Relaxed surfaces of NaRh3Fe2O8 (P4332)

Miller indices refer to the conventional cell with roughly a = 8.5 Å. A slab's termination, or an adsorbate's site, needn't be the most stable one. Unless it was free, the lattice is the bulk crystal's, which may come from another functional.

A (100) slab (16 Fe, 8 Na, 64 O and 24 Rh atoms, net moment 4.5 μB), relaxed in r2SCAN+U:
112
Lattice="8.5146 0 0 0 8.5146 0 0 0 31.8744" pbc="T T F"
Fe 4.799 0.709 8.044
Na 5.324 5.165 8.196
O 2.946 1.165 8.274
O 5.16 2.678 8.363
O 7.487 0.95 8.459
Rh 0.99 0.978 8.548
Rh 3.148 3.149 8.538
O 3.111 5.101 8.468
Rh 7.529 7.392 8.456
O 1.033 7.481 8.508
O 5.485 7.511 8.547
O 1.164 3.001 8.632
O 7.489 5.517 8.657
Fe 2.155 6.289 9.494
Fe 6.513 2.104 9.592
O 0.888 1.153 10.515
O 3.102 3.247 10.504
O 7.553 3.326 10.537
Na 3.151 1.008 10.606
Rh 1.049 3.175 10.614
Rh 7.44 5.339 10.602
Rh 5.318 7.424 10.591
O 5.426 0.953 10.729
O 0.987 5.234 10.697
O 5.42 5.382 10.658
O 3.286 7.306 10.678
O 7.35 7.381 10.664
Fe 4.26 4.278 11.664
Fe 8.459 8.469 11.722
O 1.161 7.353 12.643
Rh 5.303 1.058 12.74
O 1.166 3.282 12.668
Rh 1.056 5.314 12.75
O 7.551 5.418 12.705
Rh 3.181 7.441 12.725
O 5.233 7.511 12.661
O 3.257 0.953 12.841
O 5.189 3.088 12.821
Na 7.439 3.201 12.768
O 3.123 5.383 12.8
O 7.34 0.97 12.867
Fe 2.128 2.135 13.825
Fe 6.371 6.4 13.8
O 5.378 1.14 14.807
O 1.147 5.21 14.774
O 5.224 5.219 14.755
O 3.301 7.345 14.773
Rh 7.437 1.069 14.883
Rh 5.312 3.198 14.868
O 3.257 3.266 14.936
Rh 3.186 5.323 14.867
Na 1.058 7.448 14.88
O 0.947 1.173 14.969
O 7.332 3.107 15.001
O 7.327 7.543 14.985
Fe 4.259 0.004 15.924
Fe 0.002 4.253 15.95
O 7.514 0.992 16.938
O 3.075 1.15 16.873
O 5.204 3.084 16.906
O 3.07 5.228 16.889
Rh 1.054 1.06 17.007
Rh 3.18 3.188 16.991
Na 5.315 5.324 16.994
Rh 7.444 7.449 17.008
O 1.121 3.117 17.067
O 7.558 5.427 17.102
O 0.966 7.553 17.119
O 5.404 7.562 17.101
Fe 6.385 2.123 18.049
Fe 2.114 6.372 18.075
O 3.082 3.287 19.007
O 7.514 3.304 19.033
Na 3.182 1.056 19.107
O 0.932 1.169 19.054
Rh 1.046 3.199 19.134
Rh 7.439 5.331 19.149
O 7.381 7.389 19.074
Rh 5.313 7.458 19.125
O 5.423 0.975 19.206
O 0.976 5.26 19.213
O 5.418 5.419 19.231
O 3.294 7.354 19.169
Fe 4.201 4.303 20.152
Fe 0.002 8.494 20.211
O 1.169 3.304 21.145
O 3.092 5.39 21.21
O 7.543 5.466 21.196
O 1.162 7.39 21.216
O 5.245 7.538 21.177
O 3.296 0.931 21.337
Rh 5.307 1.082 21.261
Na 7.408 3.249 21.268
Rh 1.06 5.348 21.284
Rh 3.183 7.433 21.272
O 7.36 1.01 21.37
O 5.146 3.104 21.359
Fe 2.256 2.153 22.283
Fe 6.413 6.483 22.38
O 5.422 1.256 23.242
O 3.232 7.255 23.217
Rh 7.405 1.108 23.336
Rh 5.248 3.279 23.326
O 1.228 5.261 23.328
O 3.23 3.308 23.415
O 5.291 5.291 23.367
Rh 3.272 5.38 23.418
O 7.368 7.671 23.406
O 0.903 1.58 23.512
O 7.203 3.092 23.6
Na 1.066 7.607 23.678
Fe 0.542 3.548 23.83

A (100) slab (16 Fe, 8 Na, 64 O and 24 Rh atoms, net moment 4.2 μB), relaxed in r2SCAN+U with the first 56 atoms held:
112
Lattice="8.5146 0 0 0 8.5146 0 0 0 30.9088" pbc="T T F"
O 0.953 1.165 11.691
O 3.106 3.304 11.678
O 7.538 3.294 11.667
O 7.375 7.375 11.704
Na 3.193 1.064 11.779
Rh 1.064 3.188 11.783
Rh 7.446 5.317 11.779
Rh 5.317 7.45 11.774
O 5.433 0.977 11.879
O 0.989 5.247 11.853
O 5.422 5.409 11.89
O 3.294 7.339 11.866
Fe 8.502 8.502 12.83
Fe 4.245 4.27 12.856
O 1.176 3.28 13.806
O 7.551 5.433 13.82
O 1.165 7.363 13.796
O 5.247 7.525 13.832
Rh 5.322 1.069 13.903
Na 7.45 3.193 13.907
Rh 1.06 5.322 13.912
Rh 3.188 7.455 13.907
O 3.28 0.964 14.019
O 7.363 0.953 14.008
O 5.21 3.092 13.995
O 3.118 5.396 13.982
Fe 2.141 2.141 14.984
Fe 6.373 6.399 14.959
O 1.152 5.21 15.935
O 5.234 5.221 15.925
O 3.304 7.349 15.949
O 5.396 1.139 15.961
Rh 7.455 1.064 16.031
Rh 5.326 3.197 16.036
Rh 3.193 5.326 16.04
Na 1.064 7.45 16.036
O 0.964 1.176 16.123
O 7.349 3.106 16.147
O 3.268 3.268 16.111
O 7.339 7.538 16.137
Fe 4.27 0.013 17.088
Fe 0.013 4.245 17.113
O 7.525 0.989 18.09
O 3.092 1.152 18.053
O 5.221 3.082 18.077
O 3.082 5.234 18.064
Rh 1.069 1.06 18.165
O 1.139 3.118 18.239
Rh 3.197 3.193 18.169
Na 5.322 5.322 18.165
Rh 7.45 7.446 18.16
O 7.562 5.422 18.252
O 0.977 7.551 18.276
O 5.409 7.562 18.265
Fe 6.399 2.116 19.216
Fe 2.116 6.373 19.241
Na 1.103 7.458 7.146
O 5.021 5.019 7.314
Rh 7.479 1.044 7.496
O 5.44 1.195 7.516
O 1.232 5.224 7.517
O 7.331 3.136 7.579
Rh 5.315 3.178 7.608
Rh 3.164 5.333 7.629
O 3.313 7.27 7.604
O 0.838 1.175 7.706
O 3.313 3.3 7.656
O 7.389 7.677 7.684
Fe 4.293 0.02 8.513
Fe 0.023 4.252 8.518
O 3.082 1.148 9.517
Rh 1.065 1.048 9.616
O 5.203 3.081 9.558
Rh 3.187 3.167 9.639
O 3.105 5.213 9.581
Na 5.371 5.368 9.581
Rh 7.472 7.465 9.611
O 7.531 0.99 9.71
O 1.133 3.107 9.729
O 7.585 5.423 9.726
O 0.976 7.563 9.715
O 5.438 7.588 9.761
Fe 6.421 2.099 10.727
Fe 2.096 6.401 10.716
O 0.986 1.196 20.202
O 3.087 3.315 20.182
O 7.387 7.377 20.203
Na 3.206 1.063 20.299
Rh 1.046 3.215 20.316
O 7.503 3.272 20.266
O 0.989 5.254 20.303
Rh 7.46 5.309 20.311
Rh 5.32 7.448 20.3
O 5.446 5.428 20.366
O 3.307 7.327 20.422
O 5.456 0.968 20.452
Fe 0.026 0.048 21.303
Fe 4.243 4.367 21.318
Rh 5.208 0.998 22.439
O 1.088 3.299 22.373
O 3.073 5.349 22.431
O 7.52 5.374 22.384
O 1.082 7.382 22.362
Rh 3.087 7.366 22.403
O 5.166 7.463 22.367
Rh 1.039 5.332 22.504
O 7.285 0.585 22.633
O 4.797 3.024 22.583
Na 7.286 3.073 22.646
O 3.247 0.846 22.653
Fe 2.827 2.706 22.898
Fe 7.01 7.128 22.929

A (110) slab (16 Fe, 8 Na, 64 O and 24 Rh atoms), relaxed in r2SCAN+U with the first 44 atoms held:
112
Lattice="8.5146 0 0 0 12.0415 0 0 0 26.7359" pbc="T T F"
O 5.221 4.499 11.793
O 1.152 7.518 11.783
O 5.234 7.533 11.783
O 1.165 10.553 11.793
Fe 8.502 0 11.915
O 5.433 1.372 11.943
Na 3.193 1.505 11.933
O 0.953 1.638 11.943
Fe 6.399 3.01 11.915
O 1.139 4.41 11.933
Rh 3.197 4.512 11.936
Fe 0.013 6.003 11.933
Rh 3.193 7.526 11.939
Fe 6.373 9.049 11.933
Rh 3.188 10.539 11.936
O 5.247 10.642 11.933
O 3.082 6.03 13.305
O 3.304 9.022 13.305
Rh 5.322 0.006 13.438
Rh 1.064 3.004 13.438
O 3.106 3.16 13.446
O 7.538 3.16 13.431
Na 5.322 6.021 13.438
Na 1.064 9.031 13.438
O 3.28 11.891 13.446
O 7.363 11.891 13.431
O 7.562 6.03 13.571
O 7.339 9.022 13.571
O 5.21 1.372 14.934
Na 7.45 1.505 14.943
O 1.176 1.638 14.934
O 0.989 4.41 14.943
Rh 7.446 4.512 14.94
Fe 2.116 6.003 14.943
Rh 7.45 7.526 14.937
Fe 4.27 9.049 14.943
Rh 7.455 10.539 14.94
O 5.396 10.642 14.943
Fe 2.141 0 14.961
Fe 4.245 3.01 14.961
O 5.422 4.499 15.084
O 0.977 7.518 15.093
O 5.409 7.533 15.093
O 0.964 10.553 15.084
Na 1.064 3.269 7.167
Na 5.323 11.783 7.167
O 3.165 5.727 7.419
O 6.98 5.734 7.363
Rh 5.092 5.97 7.441
Rh 1.295 9.081 7.442
O 3.221 9.324 7.419
O 7.921 9.318 7.363
O 7.558 0 7.629
O 7.343 3.011 7.629
Na 7.45 7.526 8.727
Rh 7.45 1.505 8.848
O 5.424 1.302 8.893
O 0.962 1.708 8.893
Rh 7.373 4.511 8.869
Fe 2.148 5.996 8.915
O 5.153 7.383 8.913
O 1.233 7.668 8.913
Fe 4.238 9.056 8.915
Rh 7.528 10.541 8.869
O 0.892 4.542 9.011
O 5.364 4.56 9.011
O 1.022 10.492 9.011
O 5.494 10.51 9.011
Fe 1.896 0.124 9.308
Fe 4.49 2.886 9.308
O 7.497 3.021 10.328
O 7.403 12.031 10.328
Rh 1.027 3.051 10.397
O 3.028 3.156 10.446
O 7.349 5.929 10.422
Rh 5.323 6.028 10.43
Rh 1.063 9.024 10.43
O 7.552 9.123 10.422
O 3.358 11.896 10.446
Rh 5.359 12.001 10.397
O 3.263 6.016 10.538
O 3.123 9.036 10.538
O 7.346 6.013 16.338
O 7.554 9.038 16.338
O 3.273 0.043 16.465
Rh 5.305 0.009 16.458
Rh 1.081 3.001 16.458
O 3.113 2.968 16.465
O 7.566 3.146 16.45
O 3.241 5.935 16.495
Rh 5.276 6.027 16.503
Rh 1.11 9.025 16.503
O 3.145 9.116 16.495
O 7.334 11.906 16.45
Fe 6.13 3.055 17.608
Fe 0.262 6.053 17.583
Fe 6.124 8.999 17.583
Fe 0.256 11.997 17.608
O 1.181 1.538 17.811
O 5.205 1.472 17.811
O 1.164 4.472 17.852
O 5.178 4.596 17.903
O 5.382 7.42 17.93
O 1.004 7.632 17.93
O 1.208 10.456 17.903
O 5.222 10.579 17.852
Rh 3.193 1.505 18.002
Rh 3.168 4.467 18.063
Rh 3.218 10.585 18.063
Na 3.193 7.526 18.212
O 3.13 0.003 19.224
O 3.256 3.007 19.224

A (210) slab (24 Fe, 12 Na, 96 O and 36 Rh atoms, net moment 1.9 μB), relaxed in r2SCAN+U:
168
Lattice="8.5146 0 0 0 19.0392 0 0 0 26.2773" pbc="T T F"
O 4.623 0.139 7.533
Na 3.343 16.707 7.704
Na 1.314 11.839 7.759
Fe 7.763 16.141 7.928
O 1.153 7.29 7.953
O 3.16 10.424 7.981
O 5.82 16.539 7.965
Rh 5.185 1.941 8.143
O 3.247 2.388 8.05
Rh 7.657 7.089 8.129
O 5.798 7.328 8.05
O 7.496 11.7 8.122
O 1.006 16.728 8.062
O 7.066 1.229 8.271
Fe 6.299 18.422 8.423
Fe 2.308 8.79 8.455
O 7.263 14.435 8.696
Rh 1.005 5.369 8.769
O 3.308 14.639 8.795
Rh 3.227 0.599 8.879
O 7.531 5.207 8.886
Rh 7.492 9.965 8.922
Rh 5.315 14.75 8.851
O 1.242 0.358 8.982
O 2.963 5.239 8.997
O 0.928 9.925 9.116
O 5.548 9.888 9.09
Fe 0.012 1.777 9.33
Fe 4.224 11.212 9.27
O 1.054 3.411 9.487
O 5.187 3.398 9.574
O 3.407 7.964 9.743
O 5.337 12.827 9.744
Rh 7.457 12.771 9.741
Rh 3.114 3.396 9.753
Rh 5.411 8.07 9.786
O 7.463 8.127 9.8
Rh 1.118 17.63 9.763
O 3.183 17.75 9.784
O 0.97 12.8 9.856
O 7.595 17.76 9.859
Fe 2.17 14.307 10.197
Fe 6.341 4.699 10.273
O 2.974 1.558 10.669
Rh 3.194 6.192 10.733
O 1.193 6.328 10.74
O 7.575 10.961 10.732
O 5.192 15.514 10.652
Na 5.281 1.47 10.842
O 5.271 6.24 10.752
Rh 1.099 10.978 10.786
O 3.112 11.093 10.819
Na 7.452 15.669 10.755
O 1.175 15.852 10.767
O 7.577 1.403 10.979
Fe 4.257 17.133 11.19
Fe 0.076 7.657 11.343
Na 1.027 4.261 11.643
O 3.265 4.345 11.597
O 7.324 13.633 11.639
Rh 5.304 13.748 11.644
O 5.453 8.889 11.719
Na 3.231 9.037 11.729
O 1.014 18.489 11.688
Rh 7.471 18.56 11.722
O 7.317 4.197 11.84
O 1.015 9.227 11.816
O 3.253 13.757 11.754
O 5.436 18.496 11.84
Fe 2.09 0.965 12.231
Fe 6.401 10.463 12.212
O 5.226 11.926 12.537
O 3.325 6.995 12.625
O 7.381 6.969 12.615
Rh 5.35 7.094 12.636
Rh 1.071 16.666 12.633
Rh 7.445 2.379 12.72
O 1.155 11.851 12.656
Rh 3.207 11.917 12.666
O 3.129 16.641 12.706
O 7.562 16.765 12.707
O 5.398 2.339 12.86
O 0.965 2.36 12.884
Fe 8.476 13.314 13.126
Fe 4.219 3.821 13.151
O 1.14 14.796 13.417
O 5.222 14.776 13.393
O 3.305 0.37 13.571
Rh 5.328 0.47 13.644
O 7.386 0.495 13.571
Rh 7.464 5.219 13.612
O 5.413 5.284 13.622
Rh 1.093 10.041 13.641
Rh 3.187 14.756 13.557
O 0.969 5.209 13.74
O 7.582 10.141 13.652
O 3.124 10.166 13.662
Fe 6.348 16.17 14.046
Fe 2.144 6.673 14.066
O 3.06 12.938 14.437
O 1.179 17.679 14.437
O 7.51 3.378 14.523
O 5.272 7.908 14.461
Na 7.489 8.099 14.549
Rh 1.047 3.387 14.634
O 3.067 3.502 14.638
O 1.196 8.246 14.558
Na 5.284 12.874 14.634
Rh 3.214 17.614 14.555
O 5.271 17.686 14.589
O 7.523 12.79 14.68
Fe 4.334 9.478 14.934
Fe 0 0.002 15.087
O 3.32 15.733 15.299
Na 1.023 15.665 15.435
O 5.433 1.283 15.51
Na 3.195 1.467 15.523
O 7.369 6.043 15.458
O 3.318 6.174 15.546
Rh 5.357 6.157 15.491
O 5.45 10.807 15.537
O 1.014 10.895 15.526
Rh 7.451 10.943 15.544
O 0.935 1.622 15.625
O 7.231 15.577 15.609
Fe 2.083 12.437 16.004
Fe 6.428 2.829 16.081
O 5.227 4.336 16.421
O 3.337 18.414 16.419
O 1.08 4.308 16.534
Rh 3.199 4.365 16.537
O 3.206 9.008 16.478
Rh 1.153 9.066 16.492
O 7.665 9.171 16.534
Rh 7.371 13.739 16.524
O 7.441 18.424 16.493
Rh 5.375 18.544 16.515
O 0.929 13.737 16.703
O 5.311 13.724 16.79
Fe 4.27 15.359 16.947
Fe 8.482 5.923 17.007
O 1.29 7.247 17.188
O 5.185 7.21 17.162
O 7.22 11.896 17.28
O 5.499 16.777 17.295
Rh 1.057 2.386 17.426
Rh 3.235 7.17 17.355
O 3.274 11.928 17.391
Rh 7.484 16.536 17.398
O 7.566 2.496 17.483
Rh 5.262 11.766 17.508
O 3.006 2.7 17.581
Fe 6.565 8.345 17.822
Fe 2.041 17.752 17.854
O 2.809 15.906 18.007
Rh 3.4 10.047 18.148
Rh 0.928 15.195 18.134
O 5.263 0.407 18.215
O 3.239 5.435 18.155
O 1.541 9.807 18.227
O 7.505 14.748 18.227
O 1.562 0.596 18.312
Fe 3.506 0.995 18.349
O 7.417 6.711 18.296
O 5.41 9.846 18.325
Na 5.571 5.296 18.518
Na 7.6 0.429 18.574
O 0.365 16.996 18.745

A (111) slab (24 Fe, 12 Na, 96 O and 36 Rh atoms, net moment 12.2 μB), relaxed in r2SCAN+U with the first 80 atoms held:
168
Lattice="12.0415 0 0 6.0207 10.4282 0 0 0 30.1185" pbc="T T F"
O 1.522 0.868 12.097
O 10.529 0.884 12.097
O 6.021 3.476 12.14
O 6.011 8.676 12.097
O 7.42 0.808 12.226
O 12.182 3.384 12.225
O 3.01 3.598 12.226
O 7.632 6.022 12.226
O 8.881 8.615 12.225
O 15.061 8.858 12.225
O 4.649 0.954 12.342
O 8.891 3.549 12.342
O 4.523 5.925 12.342
O 13.53 5.92 12.326
O 10.403 6.18 12.326
O 12.191 8.757 12.326
Fe 9.013 1.728 12.877
Fe 3.01 1.759 12.877
Fe 6.039 6.942 12.877
Fe 12.041 6.952 12.906
Na 0 0 13.498
Rh 6.014 0 13.498
Rh 3.014 5.22 13.498
Rh 9.034 5.209 13.498
Fe 6.021 3.476 14.091
Fe 12.059 3.486 14.12
Fe 9.031 8.67 14.12
Fe 15.034 8.7 14.12
O 6.171 1.671 14.671
O 4.383 4.249 14.671
O 7.509 4.508 14.671
O 10.544 4.503 14.655
O 14.911 6.88 14.655
O 10.669 9.474 14.655
O 9.041 1.57 14.772
O 2.86 1.814 14.772
O 13.652 4.406 14.771
O 9.031 6.83 14.771
O 6.161 7.044 14.772
O 13.441 9.62 14.771
O 12.032 1.752 14.9
O 12.041 6.952 14.857
O 16.55 9.544 14.9
O 7.543 9.56 14.9
Rh 1.508 0.867 15.951
Na 4.516 0.869 15.956
Rh 7.523 0.875 15.956
Rh 10.536 0.873 15.951
Rh 3.017 3.476 15.956
Na 9.031 3.476 15.956
Na 4.516 6.083 15.956
Rh 7.523 6.078 15.956
Rh 10.536 6.079 15.962
Rh 13.55 6.085 15.962
Rh 6.018 8.688 15.951
Rh 12.038 8.692 15.962
O 12.032 5.2 17.012
O 10.529 7.836 17.012
O 13.564 7.82 17.012
O 0 0 17.056
O 9.031 0.122 17.142
O 1.611 2.546 17.142
O 14.902 5.139 17.141
O 9.041 5.382 17.141
O 7.42 7.76 17.142
O 12.182 10.336 17.141
O 7.509 2.444 17.242
O 4.383 2.703 17.242
O 6.171 5.281 17.242
O 2.87 0.073 17.257
O 10.544 2.449 17.257
O 4.649 7.907 17.257
Fe 6.021 3.476 17.822
Fe 12.059 3.466 17.793
Fe 9.013 8.68 17.793
Fe 15.052 8.711 17.793
Rh 3.014 1.733 18.414
Rh 9.034 1.744 18.414
Rh 6.014 6.952 18.414
Na 12.041 6.952 18.414
O 12.011 1.817 7.398
O 7.609 9.546 7.398
O 16.504 9.493 7.398
Fe 0 0 7.939
Na 6.021 3.476 8.327
Rh 11.993 3.356 8.454
Rh 15.18 8.708 8.454
Rh 8.951 8.793 8.454
Fe 12.041 6.952 9.438
Fe 3.042 1.705 9.613
Fe 9.044 1.782 9.613
O 12.276 5.051 9.563
Fe 5.977 6.941 9.613
O 10.278 7.7 9.563
O 13.571 8.106 9.563
O 10.738 2.573 9.775
O 16.486 8.013 9.775
O 8.9 10.271 9.775
O 0 0 9.935
O 4.632 2.661 9.885
O 7.421 2.681 9.885
O 13.466 2.666 9.901
O 6.009 5.086 9.885
O 7.617 7.862 9.901
O 15.042 10.329 9.901
O 6.209 0.131 9.954
O 3.03 4.986 9.954
O 8.823 5.311 9.954
Rh 6.023 1.73 11.021
Rh 12.057 1.75 11.046
Rh 4.508 4.347 11.021
Rh 7.532 4.351 11.021
Na 10.582 4.393 11.013
Rh 13.568 4.357 11.003
Rh 9.031 6.928 11.003
Na 14.987 6.967 11.013
Rh 7.529 9.539 11.046
Na 10.555 9.496 11.013
Rh 13.526 9.571 11.003
Rh 16.539 9.567 11.046
Fe 0 0 19.016
Fe 5.979 0.024 19.019
Fe 3.052 5.238 19.019
Fe 9.032 5.166 19.019
O 10.399 0.761 19.599
O 1.48 1.042 19.599
O 4.466 1.021 19.609
O 7.533 0.963 19.586
O 3.089 3.423 19.586
O 8.925 3.357 19.609
O 7.441 6.042 19.586
O 4.672 6.051 19.609
O 6.183 8.625 19.599
O 6.021 3.476 19.741
O 12.092 3.54 19.678
O 9.061 8.615 19.678
O 14.972 8.702 19.678
O 10.503 6.069 19.822
O 13.575 6.061 19.822
O 12.046 8.726 19.822
Rh 4.489 2.632 20.866
Rh 7.517 2.571 20.866
Rh 13.531 2.632 20.886
Rh 6.056 5.225 20.866
Rh 12.014 5.196 20.893
Rh 7.555 7.822 20.886
Rh 13.576 7.806 20.893
Rh 10.535 7.854 20.893
Rh 15.038 10.402 20.886
Na 10.606 2.531 21.066
Na 16.588 7.92 21.066
Na 8.93 10.406 21.066
O 12.041 6.952 21.798
O 8.818 1.551 21.909
O 5.978 1.775 21.897
O 2.955 2.016 21.909
O 7.515 4.289 21.897
O 4.569 4.363 21.897
O 6.289 6.861 21.909
O 13.435 4.294 21.994
O 9.042 7.075 21.994
O 13.647 9.488 21.994
O 10.638 4.462 22.086
O 14.9 6.982 22.086
O 10.587 9.413 22.086
Fe 15.007 5.214 22.281
Fe 9.054 5.253 22.281
Fe 12.064 10.389 22.281
